Relaxed structures from a DFT study of an ordered monolayer of the thiol C2H6S (R-SH → RS* + H*, R = ethyl, H* on a surface anion) on bare monoclinic HfO2(001)

They can include metastable forms, forms that only their symmetry keeps from distorting, and reference structures, such as a clean host or a free molecule. Many lattices were held, and may come from another functional. Learned potentials proposed many of the starting structures, and made any amorphous part.

A slab (2 C, 6 H, 8 Hf, 16 O and 1 S atoms), relaxed in rev-vdW-DF2 with the first 6 atoms held:
33
Lattice="5.0895 0 0 0 5.1842 0 0 0 30" pbc="T T F"
O 4.043 3.686 1
O 1.29 1.035 1.263
Hf 2.806 4.949 1.895
Hf 0.106 2.399 2.099
O 1.55 3.67 2.667
O 3.633 1.3 2.998
O 3.94 3.971 3.571
O 0.849 1.632 4.024
Hf 2.481 2.816 4.462
Hf 4.744 0.221 4.832
O 1.281 4.235 5.233
O 3.163 1.301 5.761
O 3.616 3.827 6.156
O 0.393 0.911 6.726
Hf 2.081 4.963 7.079
Hf 4.287 2.354 7.496
O 0.905 3.477 7.79
O 2.758 1.242 8.417
O 3.232 3.917 8.806
O 0.004 1.689 9.4
Hf 1.595 2.869 9.688
Hf 3.954 0.171 10.1
O 0.579 4.363 10.413
O 2.685 1.639 10.994
H 2.984 2.184 11.777
S 3.456 4.214 12.315
H 1.269 0.036 12.558
C 2.045 4.902 13.267
H 1.095 2.993 13.699
H 2.418 0.602 13.807
C 1.501 3.863 14.24
H 0.677 4.293 14.832
H 2.282 3.51 14.932

A slab (2 C, 6 H, 8 Hf, 16 O and 1 S atoms), relaxed in rev-vdW-DF2 with the first 6 atoms held:
33
Lattice="5.0895 0 0 0 5.1842 0 0 0 30" pbc="T T F"
O 4.043 3.686 1
O 1.29 1.035 1.263
Hf 2.806 4.949 1.895
Hf 0.106 2.399 2.099
O 1.55 3.67 2.667
O 3.633 1.3 2.998
O 3.939 3.971 3.57
O 0.852 1.625 4.022
Hf 2.481 2.814 4.462
Hf 4.742 0.221 4.832
O 1.271 4.22 5.248
O 3.165 1.3 5.751
O 3.617 3.831 6.151
O 0.4 0.924 6.73
Hf 2.081 4.963 7.077
Hf 4.302 2.369 7.498
O 0.893 3.508 7.842
O 2.772 1.252 8.403
O 3.212 3.913 8.773
O 5.06 1.736 9.436
Hf 1.601 2.898 9.758
Hf 3.943 0.157 10.031
O 0.519 4.365 10.439
O 2.455 1.379 10.945
H 2.317 1.271 11.905
H 4.582 2.21 12.067
S 3.027 4.069 12.091
C 4.341 3.002 12.798
H 0.156 3.616 12.914
H 3.008 1.762 14.017
C 3.904 2.396 14.126
H 4.707 1.764 14.541
H 3.67 3.184 14.858

A slab (2 C, 6 H, 8 Hf, 16 O and 1 S atoms), relaxed in rev-vdW-DF2 with the first 6 atoms held:
33
Lattice="5.0895 0 0 0 5.1842 0 0 0 30" pbc="T T F"
O 4.043 3.686 1
O 1.29 1.035 1.263
Hf 2.806 4.949 1.895
Hf 0.106 2.399 2.099
O 1.55 3.67 2.667
O 3.633 1.3 2.998
O 3.94 3.971 3.571
O 0.848 1.634 4.026
Hf 2.48 2.818 4.462
Hf 4.743 0.222 4.831
O 1.285 4.242 5.231
O 3.162 1.303 5.762
O 3.616 3.829 6.156
O 0.391 0.911 6.728
Hf 2.081 4.965 7.078
Hf 4.284 2.355 7.495
O 0.909 3.471 7.782
O 2.756 1.244 8.419
O 3.235 3.919 8.809
O 0.003 1.688 9.399
Hf 1.593 2.866 9.678
Hf 3.958 0.171 10.108
O 0.59 4.371 10.404
O 2.703 1.665 10.994
H 3.028 2.236 11.75
S 3.49 4.236 12.344
H 1.371 0.201 12.516
C 2.026 4.889 13.241
H 1.479 4.014 13.626
H 2.968 1.521 14.003
C 2.428 0.636 14.377
H 1.528 0.986 14.911
H 3.082 0.127 15.102

A slab (4 C, 12 H, 24 Hf, 48 O and 2 S atoms), relaxed in rev-vdW-DF2 with the first 18 atoms held:
90
Lattice="-10.179 5.1842 0 -5.0895 -5.1842 0 0 0 30" pbc="T T F"
O -11.226 -1.498 1
O -6.136 -1.498 1
O -11.226 3.686 1
O -13.978 1.035 1.263
O -8.889 1.035 1.263
O -3.799 1.035 1.263
Hf -12.462 -0.235 1.895
Hf -7.373 -0.235 1.895
Hf -2.283 -0.235 1.895
Hf -4.983 -2.785 2.099
Hf -10.072 2.399 2.099
Hf -4.983 2.399 2.099
O -8.629 -1.515 2.667
O -3.539 -1.515 2.667
O -8.629 3.67 2.667
O -6.546 -3.885 2.998
O -11.635 1.299 2.998
O -6.546 1.299 2.998
O -11.342 -1.209 3.58
O -6.237 -1.228 3.567
O -11.34 3.968 3.596
O -4.218 -3.593 3.995
O -9.322 1.617 4.002
O -4.211 1.595 3.992
Hf -7.695 -2.38 4.458
Hf -2.609 -2.394 4.477
Hf -7.717 2.821 4.465
Hf -5.424 -4.964 4.84
Hf -10.542 0.244 4.831
Hf -5.421 0.213 4.812
O -8.922 -0.967 5.236
O -3.847 -1.034 5.303
O -8.951 4.168 5.316
O -6.991 -3.892 5.743
O -12.106 1.293 5.743
O -6.989 1.302 5.722
O -6.566 -1.353 6.15
O -1.477 -1.358 6.226
O -11.68 -1.334 6.159
O -4.64 0.966 6.649
O -4.623 -4.182 6.692
O -9.749 0.998 6.703
Hf -13.197 -0.223 7.137
Hf -8.124 -0.232 7.052
Hf -3.015 -0.238 7.095
Hf -5.881 2.365 7.419
Hf -5.838 -2.797 7.495
Hf -10.917 2.393 7.59
O -9.351 -1.636 7.803
O -4.296 -1.526 8.004
O -9.316 3.607 8.032
O -7.419 1.28 8.342
O -7.369 -3.925 8.361
O -12.395 1.196 8.418
O -12.003 -1.351 8.834
O -7.03 -1.278 8.754
O -1.954 -1.238 8.898
O -5.024 1.563 9.273
O -4.987 -3.569 9.373
O -10.099 1.651 9.472
Hf -8.584 -2.382 9.679
Hf -3.559 -2.213 9.898
Hf -8.418 2.705 9.867
Hf -6.265 0.197 9.954
Hf -11.246 0.094 10.064
Hf -1.267 0.34 10.092
O -9.603 -0.94 10.526
O -4.898 -1.025 10.714
O -9.736 4.25 10.656
O -7.451 -3.424 10.927
O -7.554 1.248 10.955
O -12.671 1.438 10.953
H -9.575 4.307 11.623
H -12.586 1.61 11.914
H -5.401 2.394 12.04
S -12.286 -1.18 12.067
S -2.18 -1.075 12.091
H -3.956 0.512 12.404
C -5.991 2.863 12.841
C -3.342 -0.075 13.095
H -9.569 -0.832 13.292
H -6.585 2.076 13.329
H -4.828 -1.629 13.393
H -2.723 0.625 13.677
C -10.171 -1.59 13.816
C -4.197 -0.956 13.994
H -9.481 -2.306 14.293
H -10.751 -1.092 14.608
H -4.863 -0.33 14.613
H -3.578 -1.564 14.671

A slab (4 C, 12 H, 24 Hf, 48 O and 2 S atoms), relaxed in rev-vdW-DF2 with the first 18 atoms held:
90
Lattice="-10.179 5.1842 0 -5.0895 -5.1842 0 0 0 30" pbc="T T F"
O -11.226 -1.498 1
O -6.136 -1.498 1
O -11.226 3.686 1
O -13.978 1.035 1.263
O -8.889 1.035 1.263
O -3.799 1.035 1.263
Hf -12.462 -0.235 1.895
Hf -7.373 -0.235 1.895
Hf -2.283 -0.235 1.895
Hf -4.983 -2.785 2.099
Hf -10.072 2.399 2.099
Hf -4.983 2.399 2.099
O -8.629 -1.515 2.667
O -3.539 -1.515 2.667
O -8.629 3.67 2.667
O -6.546 -3.885 2.998
O -11.635 1.299 2.998
O -6.546 1.299 2.998
O -11.338 -1.219 3.582
O -6.244 -1.222 3.581
O -11.331 3.974 3.563
O -4.217 -3.59 3.993
O -9.316 1.609 4.003
O -4.215 1.587 3.997
Hf -7.699 -2.39 4.463
Hf -2.6 -2.389 4.454
Hf -7.705 2.806 4.469
Hf -5.433 -4.959 4.83
Hf -10.518 0.222 4.824
Hf -5.431 0.216 4.833
O -8.934 -1.013 5.268
O -3.857 -1.04 5.304
O -8.939 4.182 5.303
O -7.012 -3.906 5.748
O -12.09 1.279 5.722
O -6.999 1.287 5.725
O -1.463 -1.363 6.116
O -11.678 -1.364 6.182
O -6.578 -1.365 6.177
O -4.644 -4.164 6.694
O -9.744 0.957 6.685
O -4.657 0.966 6.694
Hf -8.138 -0.276 7.096
Hf -13.178 -0.194 7.086
Hf -2.999 -0.239 7.063
Hf -5.863 -2.78 7.541
Hf -5.907 2.339 7.484
Hf -10.87 2.421 7.5
O -9.393 -1.644 7.902
O -4.292 -1.518 8.021
O -9.308 3.657 7.976
O -12.479 1.333 8.342
O -7.468 1.271 8.315
O -7.422 -3.921 8.382
O -1.833 -1.265 8.661
O -7.033 -1.273 8.834
O -12.044 -1.232 8.89
O -5.044 -3.534 9.4
O -5.134 1.544 9.446
O -10.141 1.704 9.398
Hf -3.309 -2.532 9.584
Hf -8.534 -2.506 9.744
Hf -8.673 3.057 9.954
Hf -11.023 0.025 10.126
Hf -1.308 0.217 10.096
Hf -6.634 0.394 10.081
O -9.359 -0.919 10.606
O -9.957 4.312 10.749
O -2.886 -1.028 10.934
O -12.489 1.398 10.933
O -7.475 -3.562 11.02
O -7.853 1.548 10.986
H -3.471 -0.717 11.665
H -12.643 1.353 11.897
S -5.629 -0.92 11.957
S -12.153 -1.006 12.157
H -5.288 2.522 12.226
C -6.043 2.878 12.942
H -7.718 -0.299 13.016
H -7.418 -2.057 13.063
C -6.961 -1.07 13.226
H -6.723 2.041 13.156
H -9.818 -0.923 13.986
C -10.471 -1.78 14.208
C -6.396 -0.934 14.632
H -9.856 -2.572 14.669
H -5.637 -1.704 14.83
H -5.931 0.052 14.783
H -11.223 -1.455 14.943
H -7.204 -1.05 15.373

A slab (4 C, 12 H, 24 Hf, 48 O and 2 S atoms), relaxed in rev-vdW-DF2 with the first 18 atoms held:
90
Lattice="-10.179 5.1842 0 -5.0895 -5.1842 0 0 0 30" pbc="T T F"
O -11.226 -1.498 1
O -6.136 -1.498 1
O -11.226 3.686 1
O -13.978 1.035 1.263
O -8.889 1.035 1.263
O -3.799 1.035 1.263
Hf -12.462 -0.235 1.895
Hf -7.373 -0.235 1.895
Hf -2.283 -0.235 1.895
Hf -4.983 -2.785 2.099
Hf -10.072 2.399 2.099
Hf -4.983 2.399 2.099
O -8.629 -1.515 2.667
O -3.539 -1.515 2.667
O -8.629 3.67 2.667
O -6.546 -3.885 2.998
O -11.635 1.299 2.998
O -6.546 1.299 2.998
O -11.333 -1.226 3.588
O -6.242 -1.22 3.574
O -11.331 3.977 3.557
O -4.221 -3.58 3.989
O -9.313 1.607 4.01
O -4.222 1.588 4.007
Hf -2.601 -2.385 4.442
Hf -7.693 -2.397 4.46
Hf -7.697 2.8 4.478
Hf -5.436 -4.95 4.824
Hf -10.501 0.207 4.825
Hf -5.437 0.21 4.842
O -8.926 -1.027 5.278
O -3.854 -1.035 5.304
O -8.924 4.205 5.267
O -12.074 1.281 5.705
O -7.01 1.27 5.748
O -7.026 -3.913 5.751
O -1.466 -1.361 6.099
O -11.684 -1.383 6.206
O -6.564 -1.376 6.15
O -4.649 -4.164 6.677
O -9.752 0.925 6.699
O -4.678 0.94 6.728
Hf -8.124 -0.301 7.106
Hf -13.178 -0.175 7.053
Hf -2.997 -0.241 7.066
Hf -10.893 2.41 7.445
Hf -5.919 2.313 7.537
Hf -5.857 -2.757 7.553
O -9.407 -1.666 7.907
O -9.305 3.649 7.893
O -4.245 -1.556 8.025
O -12.495 1.359 8.283
O -7.429 -3.921 8.397
O -7.536 1.284 8.353
O -1.803 -1.263 8.663
O -6.983 -1.305 8.757
O -12.031 -1.202 8.979
O -5.03 -3.552 9.406
O -10.164 1.733 9.37
O -5.207 1.572 9.498
Hf -3.278 -2.579 9.588
Hf -8.522 -2.559 9.717
Hf -8.718 3.079 9.846
Hf -10.849 0.003 10.145
Hf -1.285 0.196 10.107
Hf -6.846 0.41 10.163
O -8.907 -0.653 10.386
O -9.871 4.356 10.766
O -12.467 1.204 10.88
O -7.48 -3.605 11.01
O -2.768 -1.148 11
O -7.788 1.839 11.066
H -3.415 -0.819 11.675
H -12.475 1.323 11.848
S -5.597 -0.891 11.889
S -10.849 -0.914 12.443
H -7.845 -0.994 12.825
H -13.22 -0.341 12.788
H -7.748 3.172 13.193
C -12.478 -0.977 13.299
C -6.835 -1.016 13.261
H -6.693 -2.015 13.699
H -6.789 1.081 13.814
C -6.653 0.095 14.283
H -5.649 0.067 14.732
C -12.333 -0.595 14.767
H -11.978 0.44 14.882
H -7.4 -0.014 15.087
H -11.613 -1.255 15.274
H -13.303 -0.688 15.283
